Relaxed point defects in SrCaMg4N4 (P-3m1)

Each is one defect in a periodic cell, named by the atoms that it adds and removes. Nearby atoms may have rearranged, and its site needn't be the most stable one. Unless it was free, the lattice is the bulk crystal's, which may come from another functional.

Te in place of one N atom (Ca9Mg36N35Sr9Te, charge +1), loosely relaxed in r2SCAN:
90
Lattice="10.7106 0 0 5.3553 9.2757 0 0 0 12.4005" pbc="T T T"
Sr 5.361 3.103 0.048
Sr 3.588 6.177 0.049
Sr 1.806 3.099 0.06
Sr 8.904 3.098 0.056
Sr 7.127 6.173 0.05
Sr 5.356 9.247 0.057
N 3.579 2.066 1.785
N 7.135 2.064 1.786
N 10.714 2.059 1.764
N 5.357 5.15 1.793
N 8.918 5.154 1.784
N 12.507 5.152 1.785
N 7.14 8.233 1.786
N 10.713 8.242 1.784
N 14.284 8.234 1.787
Mg 5.357 1.011 2.321
Mg 8.942 7.222 2.321
Mg 12.485 7.219 2.321
Mg 1.776 1.035 2.36
Mg 8.942 1.037 2.359
Mg 3.581 4.126 2.369
Mg 7.135 4.124 2.366
Mg 10.712 4.105 2.36
Mg 5.357 7.203 2.366
Mg 3.605 2.036 3.972
Mg 7.11 2.036 3.972
Mg 5.358 5.15 4.03
Mg 8.931 5.191 3.97
Mg 12.494 5.189 3.971
Mg 7.178 8.226 3.972
Mg 10.712 8.241 3.983
Mg 14.248 8.225 3.972
Mg 10.715 2.059 4.107
N 1.822 1.009 4.543
N 8.895 1.009 4.541
N 10.712 4.159 4.542
N 5.359 1.012 4.568
N 3.584 4.127 4.555
N 7.133 4.128 4.552
N 5.359 7.2 4.552
N 8.941 7.219 4.568
N 12.485 7.22 4.568
Ca 8.715 3.212 6.05
Ca 2.006 3.212 6.054
Ca 10.713 6.202 6.118
Ca 5.354 9.026 6.054
Ca 8.946 9.262 6.116
Ca 12.481 9.264 6.119
Ca 5.361 3.073 6.233
Ca 7.155 6.188 6.231
Ca 14.271 6.19 6.23
Te 10.717 2.059 7.612
N 3.638 2.076 7.817
N 7.076 2.076 7.821
N 5.357 5.149 7.814
N 8.881 5.2 7.816
N 12.546 5.199 7.815
N 7.16 8.175 7.817
N 10.712 8.242 7.82
N 14.266 8.177 7.817
Mg 5.358 1.021 8.377
Mg 3.586 4.129 8.394
Mg 7.132 4.129 8.389
Mg 5.359 7.195 8.389
Mg 8.935 7.216 8.376
Mg 12.493 7.215 8.376
Mg 2.126 0.831 8.472
Mg 8.592 0.834 8.472
Mg 10.713 4.511 8.472
Mg 3.623 2.114 10.106
Mg 7.089 2.114 10.107
Mg 5.358 5.149 10.075
Mg 8.855 5.169 10.107
Mg 12.57 5.167 10.106
Mg 7.122 8.168 10.106
Mg 10.713 8.241 10.058
Mg 14.305 8.169 10.108
Mg 10.714 2.058 10.249
N 1.833 1 10.634
N 5.357 1.028 10.627
N 8.884 1.002 10.632
N 3.591 4.131 10.635
N 7.125 4.133 10.633
N 10.713 4.173 10.634
N 5.359 7.189 10.631
N 8.929 7.212 10.626
N 12.499 7.211 10.626
Sr 7.147 -0.001 12.39
Sr 10.712 6.18 12.393
Sr 8.927 9.272 12.39
